Relaxed structures from a DFT study of these cases:
- MoO2Cl2 adsorbed on a full inhibitor layer of pivalic acid (bound by tBuCOOH → C5H9O2* + ½ H2; 3.9 per nm²) on bare TiN(100)
- the reaction MoO2Cl2 → MoO2Cl* + Cl* at a full inhibitor layer of pivalic acid (bound by tBuCOOH → C5H9O2* + ½ H2; 3.9 per nm²) on bare TiN(100)
- the reaction [C5H9O2]* + MoO2Cl2 → Cl* + [C5H9O2]MoO2Cl* at a full inhibitor layer of pivalic acid (bound by tBuCOOH → C5H9O2* + ½ H2; 3.9 per nm²) on bare TiN(100)
- MoO2Cl2 adsorbed on a full inhibitor layer of pivalic acid (bound by tBuCOOH → C5H9O2* + ½ H2; 3.9 per nm²), less one molecule per cell, on bare TiN(100)
- the reaction MoO2Cl2 → MoO2Cl2* (between the inhibitors) at a full inhibitor layer of pivalic acid (bound by tBuCOOH → C5H9O2* + ½ H2; 3.9 per nm²), less one molecule per cell, on bare TiN(100)
- the reaction [C5H9O2]* + MoO2Cl2 → Cl* + [C5H9O2]MoO2Cl* at a full inhibitor layer of pivalic acid (bound by tBuCOOH → C5H9O2* + ½ H2; 3.9 per nm²), less one molecule per cell, on bare TiN(100)

They can include metastable forms and reference structures, such as a clean host or a free molecule. Learned potentials proposed many of the starting structures, and made any amorphous part.

A slab (C35Cl2H63MoN80O16Ti80), relaxed in r2SCAN+rVV10 with the first 80 atoms held:
277
Lattice="13.3585 0 0 0 13.3585 0 0 0 30" pbc="T T F"
N 0 0 6
N 6.679 0 6
Ti 4.676 0.668 6
Ti 11.355 0.668 6
N 2.672 1.336 6
N 9.351 1.336 6
Ti 0.668 2.004 6
Ti 7.347 2.004 6
N 5.343 2.672 6
N 12.023 2.672 6
Ti 3.34 3.34 6
Ti 10.019 3.34 6
N 1.336 4.008 6
N 8.015 4.008 6
Ti 6.011 4.676 6
Ti 12.691 4.676 6
N 4.008 5.343 6
N 10.687 5.343 6
Ti 2.004 6.011 6
Ti 8.683 6.011 6
N 0 6.679 6
N 6.679 6.679 6
Ti 4.676 7.347 6
Ti 11.355 7.347 6
N 2.672 8.015 6
N 9.351 8.015 6
Ti 0.668 8.683 6
Ti 7.347 8.683 6
N 5.343 9.351 6
N 12.023 9.351 6
Ti 3.34 10.019 6
Ti 10.019 10.019 6
N 1.336 10.687 6
N 8.015 10.687 6
Ti 6.011 11.355 6
Ti 12.691 11.355 6
N 4.008 12.023 6
N 10.687 12.023 6
Ti 2.004 12.691 6
Ti 8.683 12.691 6
Ti 0 0 8.112
Ti 6.679 0 8.112
N 4.676 0.668 8.112
N 11.355 0.668 8.112
Ti 2.672 1.336 8.112
Ti 9.351 1.336 8.112
N 0.668 2.004 8.112
N 7.347 2.004 8.112
Ti 5.343 2.672 8.112
Ti 12.023 2.672 8.112
N 3.34 3.34 8.112
N 10.019 3.34 8.112
Ti 1.336 4.008 8.112
Ti 8.015 4.008 8.112
N 6.011 4.676 8.112
N 12.691 4.676 8.112
Ti 4.008 5.343 8.112
Ti 10.687 5.343 8.112
N 2.004 6.011 8.112
N 8.683 6.011 8.112
Ti 0 6.679 8.112
Ti 6.679 6.679 8.112
N 4.676 7.347 8.112
N 11.355 7.347 8.112
Ti 2.672 8.015 8.112
Ti 9.351 8.015 8.112
N 0.668 8.683 8.112
N 7.347 8.683 8.112
Ti 5.343 9.351 8.112
Ti 12.023 9.351 8.112
N 3.34 10.019 8.112
N 10.019 10.019 8.112
Ti 1.336 10.687 8.112
Ti 8.015 10.687 8.112
N 6.011 11.355 8.112
N 12.691 11.355 8.112
Ti 4.008 12.023 8.112
Ti 10.687 12.023 8.112
N 2.004 12.691 8.112
N 8.683 12.691 8.112
N 13.355 0.004 10.238
Ti 11.332 0.65 10.217
Ti 4.686 0.687 10.238
Ti 0.695 2.025 10.226
N 12.018 2.672 10.237
Ti 3.334 3.322 10.226
Ti 9.994 3.355 10.226
Ti 6.03 4.649 10.238
Ti 12.677 4.693 10.223
N 4.01 5.338 10.236
Ti 1.98 5.999 10.224
Ti 8.677 5.999 10.228
N 6.686 6.674 10.248
Ti 11.377 7.347 10.242
Ti 4.698 7.353 10.204
N 2.67 8.009 10.221
N 9.363 8.02 10.245
Ti 0.648 8.687 10.224
Ti 7.347 8.691 10.204
N 5.342 9.356 10.243
Ti 3.329 10.016 10.217
Ti 10.045 10.046 10.24
N 8.027 10.686 10.239
Ti 12.693 11.335 10.236
Ti 6.024 11.351 10.216
N 4.01 12.026 10.24
Ti 2.001 12.696 10.221
Ti 8.677 12.69 10.217
N 6.678 -0.001 10.277
N 2.676 1.332 10.253
N 9.343 1.339 10.251
Ti 7.343 1.999 10.252
N 5.345 2.669 10.278
N 1.33 4.011 10.262
N 8.011 4.002 10.273
N 10.682 5.349 10.272
N -0.001 6.681 10.252
N 12.022 9.35 10.279
N 1.336 10.688 10.254
N 10.69 12.025 10.27
Ti 0.016 0.005 12.221
Ti 12.026 2.667 12.212
Ti 4.016 5.329 12.221
Ti 2.678 8.022 12.217
Ti 9.378 8.035 12.228
Ti 3.988 12.018 12.224
N 8.683 12.68 12.248
N 4.686 0.63 12.322
N 11.38 0.69 12.283
Ti 9.329 1.345 12.349
N 10.028 3.323 12.31
N 3.321 3.371 12.299
N 12.659 4.661 12.312
N 2.032 6.013 12.284
N 8.673 6.05 12.303
Ti 6.695 6.699 12.336
N 4.652 7.332 12.255
N 0.688 8.656 12.288
N 7.378 8.696 12.263
Ti 5.348 9.374 12.334
N 3.341 10.019 12.334
Ti 8.025 10.665 12.345
N 5.985 11.334 12.296
N 12.692 11.387 12.33
Ti 2.651 1.358 12.373
N 0.656 2.01 12.364
N 7.338 1.994 12.39
Ti 5.34 2.641 12.416
Ti 1.325 4.029 12.393
Ti 8.01 4.014 12.412
N 6.005 4.675 12.354
Ti 10.662 5.339 12.411
Ti 13.35 6.666 12.365
N 11.356 7.352 12.376
Ti 12.061 9.367 12.434
N 10.037 10.023 12.381
Ti 1.348 10.68 12.376
Ti 10.682 12.044 12.397
N 2.002 12.691 12.355
Ti 6.687 13.305 12.421
H 2.563 7.281 14.222
O 9.475 1.089 14.329
O 6.423 7.032 14.343
O 7.883 10.848 14.308
O 2.901 1.503 14.362
O 4.918 2.478 14.442
O 8.273 4.317 14.424
O 0.184 6.382 14.361
O 5.402 9.016 14.354
O 1.172 10.442 14.373
O 1.148 4.365 14.467
O 10.283 5.295 14.47
O 12.492 9.53 14.498
O 10.624 12.532 14.463
O 6.902 12.847 14.487
H 5.037 5.318 14.618
C 5.46 7.79 14.664
H 3.126 8.913 14.804
C 10.28 0.307 14.913
H 12.766 0.469 14.885
H 12.289 2.174 14.901
H 3.279 5.349 14.946
C 3.932 1.9 14.987
C 9.161 5.007 15.003
C 0.607 5.38 15.006
C 3.006 7.859 15.046
C 0.16 10.036 15.034
C 7.422 11.808 14.995
C 4.26 5.675 15.301
H 8.331 7.511 15.378
C 12.367 1.267 15.511
C 4.319 7.206 15.488
H 10.293 2.936 15.805
H 2.248 7.789 15.82
H 5.077 13.09 15.8
H 3.326 12.867 15.949
H 9.986 7.435 16.017
H 13.086 12.373 15.986
C 10.992 0.902 16.12
H 6.68 5.554 16.073
H 4.442 5.138 16.232
C 8.95 7.143 16.198
H 1.45 12.076 16.186
H 13.091 1.462 16.298
H 12.187 3.918 16.269
H 11.923 6.566 16.304
H 8.826 9.87 16.35
C 8.824 5.616 16.374
H 9.69 11.394 16.353
C 4.201 13.344 16.393
C 3.997 1.509 16.454
C 0.38 5.402 16.521
H 6.512 9.715 16.519
C 0.206 10.34 16.538
C 7.538 11.612 16.505
H 1.849 1.319 16.628
H 6.086 2.077 16.628
C 10.305 2.177 16.585
H 0.003 7.513 16.554
H 11.401 10.363 16.639
C 0.463 11.853 16.585
H 0.4 3.268 16.741
H 5.405 11.077 16.687
H 8.193 0.301 16.773
C 7.415 5.216 16.793
H 2.334 9.942 16.807
C 8.846 10.867 16.785
H 9.272 1.987 16.879
H 7.337 4.132 16.875
C 13.064 4.089 16.887
C 12.861 6.598 16.853
C 4.629 7.622 16.942
H 2.4 4.744 17.004
C 6.39 10.701 16.963
H 8.612 7.629 17.117
H 4.534 8.7 17.066
H 11.383 12.326 17.07
C 2.677 1.771 17.174
C 5.148 2.208 17.166
H 4.957 3.28 17.242
H 10.806 5.158 17.177
H 2.136 6.473 17.243
H 5.64 7.328 17.229
C 12.244 9.984 17.211
C 7.519 12.944 17.243
H 6.532 0.028 17.256
H 2.488 2.837 17.284
C 1.678 5.492 17.322
H 12.109 8.909 17.299
C 1.384 9.713 17.29
C 11.112 13.338 17.331
H 1.296 8.636 17.424
H 4.328 12.956 17.406
H 10.839 2.564 17.451
C 9.773 5.184 17.496
H 3.934 7.143 17.631
H 0.414 12.209 17.614
H 7.195 5.65 17.772
H 12.756 4.109 17.935
H 9.496 4.207 17.884
H 12.659 6.635 17.926
H 8.995 10.781 17.864
H 10.167 13.31 17.872
H 11.875 0.373 18.007
H 6.423 10.603 18.051
H 2.714 1.325 18.17
H 5.255 1.812 18.177
H 12.217 10.412 18.216
H 9.69 5.903 18.314
H 1.409 10.16 18.285
H 7.827 12.793 18.279
H 1.448 5.319 18.376
O 3.993 10.147 19.302
O 2.262 12.314 19.536
Mo 3.596 11.518 20.213
Cl 5.381 12.932 20.291
Cl 3.149 10.927 22.357

A slab (C35Cl2H63MoN80O16Ti80), relaxed in r2SCAN+rVV10 with the first 80 atoms held:
277
Lattice="13.3585 0 0 0 13.3585 0 0 0 30" pbc="T T F"
N 0 0 6
N 6.679 0 6
Ti 4.676 0.668 6
Ti 11.355 0.668 6
N 2.672 1.336 6
N 9.351 1.336 6
Ti 0.668 2.004 6
Ti 7.347 2.004 6
N 5.343 2.672 6
N 12.023 2.672 6
Ti 3.34 3.34 6
Ti 10.019 3.34 6
N 1.336 4.008 6
N 8.015 4.008 6
Ti 6.011 4.676 6
Ti 12.691 4.676 6
N 4.008 5.343 6
N 10.687 5.343 6
Ti 2.004 6.011 6
Ti 8.683 6.011 6
N 0 6.679 6
N 6.679 6.679 6
Ti 4.676 7.347 6
Ti 11.355 7.347 6
N 2.672 8.015 6
N 9.351 8.015 6
Ti 0.668 8.683 6
Ti 7.347 8.683 6
N 5.343 9.351 6
N 12.023 9.351 6
Ti 3.34 10.019 6
Ti 10.019 10.019 6
N 1.336 10.687 6
N 8.015 10.687 6
Ti 6.011 11.355 6
Ti 12.691 11.355 6
N 4.008 12.023 6
N 10.687 12.023 6
Ti 2.004 12.691 6
Ti 8.683 12.691 6
Ti 0 0 8.112
Ti 6.679 0 8.112
N 4.676 0.668 8.112
N 11.355 0.668 8.112
Ti 2.672 1.336 8.112
Ti 9.351 1.336 8.112
N 0.668 2.004 8.112
N 7.347 2.004 8.112
Ti 5.343 2.672 8.112
Ti 12.023 2.672 8.112
N 3.34 3.34 8.112
N 10.019 3.34 8.112
Ti 1.336 4.008 8.112
Ti 8.015 4.008 8.112
N 6.011 4.676 8.112
N 12.691 4.676 8.112
Ti 4.008 5.343 8.112
Ti 10.687 5.343 8.112
N 2.004 6.011 8.112
N 8.683 6.011 8.112
Ti 0 6.679 8.112
Ti 6.679 6.679 8.112
N 4.676 7.347 8.112
N 11.355 7.347 8.112
Ti 2.672 8.015 8.112
Ti 9.351 8.015 8.112
N 0.668 8.683 8.112
N 7.347 8.683 8.112
Ti 5.343 9.351 8.112
Ti 12.023 9.351 8.112
N 3.34 10.019 8.112
N 10.019 10.019 8.112
Ti 1.336 10.687 8.112
Ti 8.015 10.687 8.112
N 6.011 11.355 8.112
N 12.691 11.355 8.112
Ti 4.008 12.023 8.112
Ti 10.687 12.023 8.112
N 2.004 12.691 8.112
N 8.683 12.691 8.112
N 13.355 0.004 10.236
Ti 11.331 0.649 10.218
Ti 4.685 0.687 10.236
N 9.343 1.339 10.25
Ti 0.694 2.026 10.226
N 12.018 2.672 10.235
Ti 3.334 3.322 10.225
Ti 9.993 3.355 10.225
Ti 6.03 4.649 10.238
Ti 12.678 4.694 10.223
N 4.01 5.338 10.235
Ti 1.979 5.998 10.223
Ti 8.678 5.998 10.228
N 6.685 6.674 10.249
Ti 11.377 7.347 10.243
Ti 4.698 7.354 10.204
N 2.67 8.009 10.22
N 9.363 8.02 10.244
Ti 0.647 8.687 10.225
Ti 7.346 8.691 10.204
N 5.341 9.357 10.243
Ti 3.329 10.016 10.218
Ti 10.045 10.045 10.241
N 8.027 10.686 10.239
Ti 12.693 11.335 10.236
Ti 6.025 11.351 10.216
N 4.011 12.027 10.238
Ti 2.001 12.696 10.221
Ti 8.677 12.689 10.217
N 6.678 -0.001 10.277
N 2.676 1.331 10.252
Ti 7.344 1.998 10.252
N 5.344 2.669 10.277
N 1.33 4.011 10.262
N 8.011 4.002 10.273
N 10.682 5.349 10.272
N -0.001 6.682 10.253
N 12.021 9.35 10.279
N 1.336 10.688 10.254
N 10.69 12.024 10.27
Ti 0.015 0.004 12.22
Ti 12.026 2.667 12.211
Ti 4.016 5.328 12.219
Ti 2.677 8.022 12.217
Ti 9.378 8.034 12.229
Ti 3.989 12.019 12.222
N 8.683 12.681 12.248
N 4.686 0.629 12.319
N 11.38 0.69 12.284
Ti 9.328 1.345 12.348
N 10.028 3.322 12.308
N 3.32 3.371 12.298
N 12.66 4.66 12.313
N 2.032 6.012 12.283
N 8.673 6.051 12.303
Ti 6.695 6.7 12.337
N 4.651 7.331 12.252
N 0.688 8.657 12.293
N 7.378 8.696 12.263
Ti 5.348 9.375 12.334
N 3.341 10.019 12.335
Ti 8.025 10.665 12.344
N 5.985 11.335 12.298
N 12.692 11.388 12.332
Ti 2.65 1.358 12.369
N 0.656 2.009 12.365
N 7.338 1.994 12.391
Ti 5.339 2.642 12.412
Ti 1.325 4.029 12.394
Ti 8.01 4.014 12.412
N 6.004 4.675 12.353
Ti 10.664 5.337 12.411
Ti 13.35 6.666 12.367
N 11.356 7.352 12.377
Ti 12.062 9.369 12.433
N 10.037 10.024 12.384
Ti 1.348 10.68 12.375
Ti 10.681 12.044 12.397
N 2.002 12.691 12.355
Ti 6.688 13.304 12.418
H 2.574 7.245 14.206
O 9.47 1.09 14.328
O 6.416 7.034 14.34
O 7.887 10.847 14.308
O 2.904 1.494 14.357
O 4.921 2.47 14.434
O 8.275 4.317 14.423
O 0.188 6.38 14.363
O 5.396 9.017 14.353
O 1.172 10.457 14.381
O 1.15 4.363 14.467
O 10.29 5.286 14.464
O 12.495 9.537 14.509
O 10.622 12.535 14.468
O 6.904 12.845 14.496
H 5.027 5.312 14.644
C 5.453 7.791 14.664
H 3.106 8.895 14.773
C 10.272 0.308 14.915
H 12.757 0.468 14.903
H 12.285 2.173 14.916
C 3.941 1.884 14.977
C 9.165 5.007 14.998
H 3.283 5.335 15.018
C 0.611 5.378 15.008
C 2.998 7.841 15.026
C 0.162 10.046 15.04
C 7.425 11.804 14.997
C 4.268 5.675 15.343
H 8.359 7.52 15.338
C 12.356 1.267 15.527
C 4.314 7.211 15.491
H 10.281 2.939 15.805
H 2.234 7.766 15.793
H 5.053 13.034 15.801
H 3.295 12.863 15.913
H 10.015 7.434 15.975
H 13.078 12.379 16.011
C 10.977 0.906 16.127
H 6.689 5.598 16.05
C 8.977 7.157 16.162
H 1.442 12.095 16.209
H 13.076 1.463 16.318
H 12.193 3.915 16.269
H 4.479 5.171 16.285
H 11.93 6.564 16.31
H 8.849 9.869 16.336
C 4.014 1.482 16.441
C 8.831 5.634 16.36
H 9.694 11.403 16.357
C 4.173 13.311 16.38
C 0.387 5.4 16.524
H 6.54 9.682 16.491
C 0.213 10.344 16.55
C 7.54 11.593 16.508
H 1.862 1.372 16.631
H 6.122 1.988 16.588
C 10.287 2.181 16.586
H 0.011 7.509 16.555
C 0.457 11.858 16.606
H 0.408 3.266 16.742
H 11.411 10.362 16.661
H 5.417 11.031 16.657
H 8.156 0.291 16.822
C 7.415 5.265 16.779
H 2.339 9.938 16.771
C 8.856 10.861 16.782
H 9.252 1.994 16.876
C 13.07 4.086 16.888
H 7.318 4.184 16.891
C 12.869 6.595 16.856
C 4.605 7.664 16.937
C 6.401 10.661 16.944
H 2.411 4.742 17.024
H 4.525 8.748 17.013
C 5.193 2.151 17.132
H 8.645 7.659 17.074
H 11.371 12.334 17.086
C 2.711 1.788 17.174
H 5.032 3.227 17.205
H 10.804 5.164 17.181
C 12.256 9.977 17.226
H 2.566 2.86 17.297
C 1.682 5.486 17.332
H 2.145 6.465 17.26
H 5.602 7.359 17.256
H 12.123 8.901 17.301
C 1.403 9.715 17.284
C 7.491 12.91 17.269
H 6.496 13.335 17.274
C 11.087 13.345 17.34
H 1.313 8.64 17.418
H 4.268 12.915 17.394
H 10.815 2.571 17.455
C 9.768 5.2 17.491
H 3.898 7.206 17.626
H 0.393 12.209 17.637
H 7.197 5.722 17.747
H 12.761 4.105 17.936
H 9.476 4.229 17.883
H 12.67 6.633 17.93
H 9.005 10.765 17.86
H 10.136 13.309 17.868
H 11.834 0.391 18.026
H 6.427 10.552 18.031
H 5.301 1.756 18.145
H 2.746 1.343 18.17
H 12.23 10.394 18.236
H 9.681 5.922 18.306
H 1.452 10.16 18.281
H 7.793 12.748 18.306
H 1.449 5.31 18.384
O 4.58 5.067 18.836
Cl 7.162 3.419 20.023
Mo 5.095 4.342 20.283
Cl 3.684 2.642 20.833
O 5.137 5.483 21.522

A slab (C35Cl2H63MoN80O16Ti80, net moment 0.4 μB), relaxed in r2SCAN+rVV10 with the first 80 atoms held:
277
Lattice="13.3585 0 0 0 13.3585 0 0 0 30" pbc="T T F"
N 0 0 6
N 6.679 0 6
Ti 4.676 0.668 6
Ti 11.355 0.668 6
N 2.672 1.336 6
N 9.351 1.336 6
Ti 0.668 2.004 6
Ti 7.347 2.004 6
N 5.343 2.672 6
N 12.023 2.672 6
Ti 3.34 3.34 6
Ti 10.019 3.34 6
N 1.336 4.008 6
N 8.015 4.008 6
Ti 6.011 4.676 6
Ti 12.691 4.676 6
N 4.008 5.343 6
N 10.687 5.343 6
Ti 2.004 6.011 6
Ti 8.683 6.011 6
N 0 6.679 6
N 6.679 6.679 6
Ti 4.676 7.347 6
Ti 11.355 7.347 6
N 2.672 8.015 6
N 9.351 8.015 6
Ti 0.668 8.683 6
Ti 7.347 8.683 6
N 5.343 9.351 6
N 12.023 9.351 6
Ti 3.34 10.019 6
Ti 10.019 10.019 6
N 1.336 10.687 6
N 8.015 10.687 6
Ti 6.011 11.355 6
Ti 12.691 11.355 6
N 4.008 12.023 6
N 10.687 12.023 6
Ti 2.004 12.691 6
Ti 8.683 12.691 6
Ti 0 0 8.112
Ti 6.679 0 8.112
N 4.676 0.668 8.112
N 11.355 0.668 8.112
Ti 2.672 1.336 8.112
Ti 9.351 1.336 8.112
N 0.668 2.004 8.112
N 7.347 2.004 8.112
Ti 5.343 2.672 8.112
Ti 12.023 2.672 8.112
N 3.34 3.34 8.112
N 10.019 3.34 8.112
Ti 1.336 4.008 8.112
Ti 8.015 4.008 8.112
N 6.011 4.676 8.112
N 12.691 4.676 8.112
Ti 4.008 5.343 8.112
Ti 10.687 5.343 8.112
N 2.004 6.011 8.112
N 8.683 6.011 8.112
Ti 0 6.679 8.112
Ti 6.679 6.679 8.112
N 4.676 7.347 8.112
N 11.355 7.347 8.112
Ti 2.672 8.015 8.112
Ti 9.351 8.015 8.112
N 0.668 8.683 8.112
N 7.347 8.683 8.112
Ti 5.343 9.351 8.112
Ti 12.023 9.351 8.112
N 3.34 10.019 8.112
N 10.019 10.019 8.112
Ti 1.336 10.687 8.112
Ti 8.015 10.687 8.112
N 6.011 11.355 8.112
N 12.691 11.355 8.112
Ti 4.008 12.023 8.112
Ti 10.687 12.023 8.112
N 2.004 12.691 8.112
N 8.683 12.691 8.112
N 13.355 0.004 10.237
Ti 11.332 0.65 10.217
Ti 4.685 0.687 10.237
Ti 0.694 2.025 10.226
N 12.018 2.672 10.236
Ti 3.334 3.322 10.225
Ti 9.994 3.355 10.225
Ti 6.029 4.649 10.238
Ti 12.678 4.693 10.223
N 4.01 5.339 10.236
Ti 1.98 5.998 10.224
Ti 8.678 5.999 10.227
N 6.686 6.674 10.248
Ti 11.376 7.347 10.242
Ti 4.698 7.353 10.204
N 2.67 8.009 10.22
N 9.362 8.02 10.244
Ti 0.647 8.687 10.223
Ti 7.346 8.692 10.204
N 5.341 9.356 10.243
Ti 3.329 10.016 10.217
Ti 10.045 10.045 10.239
N 8.027 10.686 10.24
Ti 12.693 11.335 10.236
Ti 6.025 11.351 10.216
N 4.011 12.027 10.239
Ti 2.001 12.696 10.221
Ti 8.677 12.689 10.217
N 6.677 -0.001 10.277
N 2.675 1.332 10.254
N 9.343 1.339 10.251
Ti 7.343 1.999 10.252
N 5.344 2.669 10.278
N 1.33 4.011 10.262
N 8.011 4.002 10.273
N 10.682 5.349 10.272
N -0.001 6.682 10.252
N 12.021 9.35 10.279
N 1.336 10.688 10.255
N 10.69 12.024 10.27
Ti 0.015 0.004 12.221
Ti 12.026 2.667 12.212
Ti 4.016 5.329 12.221
Ti 2.678 8.022 12.218
Ti 9.378 8.034 12.228
Ti 3.988 12.019 12.224
N 8.683 12.681 12.247
N 4.686 0.63 12.321
N 11.38 0.69 12.282
Ti 9.328 1.345 12.349
N 10.028 3.323 12.309
N 3.32 3.371 12.298
N 12.66 4.661 12.312
N 2.032 6.013 12.284
N 8.673 6.05 12.302
Ti 6.696 6.7 12.336
N 4.652 7.331 12.254
N 0.688 8.656 12.287
N 7.378 8.696 12.262
Ti 5.348 9.374 12.335
N 3.341 10.019 12.335
Ti 8.024 10.665 12.346
N 5.985 11.334 12.296
N 12.692 11.387 12.33
Ti 2.651 1.358 12.373
N 0.656 2.01 12.364
N 7.338 1.994 12.391
Ti 5.339 2.641 12.417
Ti 1.325 4.029 12.394
Ti 8.01 4.014 12.412
N 6.005 4.675 12.353
Ti 10.662 5.338 12.411
Ti 13.35 6.666 12.365
N 11.356 7.352 12.376
Ti 12.061 9.367 12.435
N 10.037 10.023 12.381
Ti 1.348 10.68 12.377
Ti 10.681 12.044 12.398
N 2.002 12.69 12.355
Ti 6.687 13.305 12.421
H 2.564 7.279 14.222
O 9.475 1.09 14.327
O 6.422 7.03 14.342
O 7.883 10.849 14.307
O 2.901 1.501 14.361
O 4.916 2.48 14.442
O 8.274 4.316 14.423
O 0.186 6.383 14.36
O 5.403 9.015 14.353
O 1.171 10.44 14.371
O 1.147 4.365 14.466
O 10.285 5.294 14.469
O 12.491 9.53 14.498
O 10.624 12.533 14.462
O 6.902 12.848 14.485
H 5.035 5.317 14.618
C 5.46 7.789 14.665
H 3.127 8.912 14.804
C 10.279 0.307 14.912
H 12.766 0.47 14.885
H 12.29 2.175 14.902
C 3.931 1.9 14.987
C 9.163 5.005 15.002
H 3.279 5.348 14.95
C 0.608 5.381 15.005
C 3.006 7.858 15.046
C 0.159 10.035 15.034
C 7.422 11.809 14.994
C 4.261 5.674 15.303
H 8.333 7.509 15.37
C 12.366 1.268 15.511
C 4.319 7.205 15.489
H 10.293 2.937 15.803
H 2.248 7.789 15.819
H 5.078 13.093 15.8
H 3.326 12.869 15.95
H 9.988 7.434 16.011
H 13.085 12.373 15.985
C 10.991 0.903 16.119
H 6.682 5.554 16.072
H 4.446 5.138 16.233
C 8.951 7.143 16.191
H 1.449 12.077 16.183
H 13.09 1.462 16.298
H 12.188 3.92 16.267
H 11.924 6.567 16.304
C 8.826 5.616 16.372
H 8.825 9.871 16.35
H 9.69 11.395 16.353
C 4.201 13.345 16.394
C 3.996 1.511 16.455
C 0.381 5.403 16.521
H 6.512 9.716 16.518
C 0.206 10.34 16.537
C 7.538 11.614 16.504
H 1.849 1.32 16.63
H 6.085 2.081 16.628
C 10.304 2.178 16.583
H 0.005 7.514 16.554
H 11.402 10.364 16.638
C 0.463 11.854 16.583
H 0.4 3.268 16.739
H 5.405 11.079 16.685
H 8.193 0.303 16.771
C 7.417 5.217 16.792
H 2.334 9.945 16.807
C 8.845 10.868 16.784
H 9.271 1.989 16.877
H 7.339 4.132 16.874
C 13.064 4.09 16.886
C 12.863 6.599 16.852
C 4.63 7.621 16.943
H 2.401 4.744 17.005
C 6.389 10.703 16.961
H 8.613 7.632 17.108
H 4.531 8.698 17.069
H 11.381 12.328 17.07
C 2.676 1.771 17.176
C 5.146 2.212 17.166
H 4.954 3.284 17.242
H 10.808 5.163 17.177
H 2.137 6.473 17.244
H 5.642 7.329 17.228
C 12.244 9.985 17.211
C 7.518 12.946 17.242
H 6.531 0.03 17.254
H 2.487 2.837 17.288
C 1.679 5.492 17.322
H 12.11 8.91 17.299
C 1.385 9.714 17.29
C 11.109 13.34 17.33
H 10.837 2.566 17.449
H 1.298 8.638 17.423
H 4.329 12.958 17.407
C 9.774 5.188 17.495
H 3.939 7.137 17.632
H 0.415 12.209 17.612
H 7.197 5.65 17.771
H 12.756 4.11 17.934
H 9.498 4.21 17.884
H 12.662 6.636 17.925
H 8.993 10.783 17.863
H 10.163 13.311 17.869
H 11.87 0.376 18.007
H 6.42 10.606 18.049
H 2.715 1.323 18.172
H 5.254 1.816 18.178
H 12.217 10.414 18.215
H 9.689 5.907 18.313
H 1.41 10.162 18.284
H 7.825 12.795 18.278
H 1.449 5.318 18.376
O 4 10.131 19.283
O 2.257 12.307 19.52
Mo 3.593 11.503 20.192
Cl 5.379 12.924 20.282
Cl 3.159 10.918 22.345
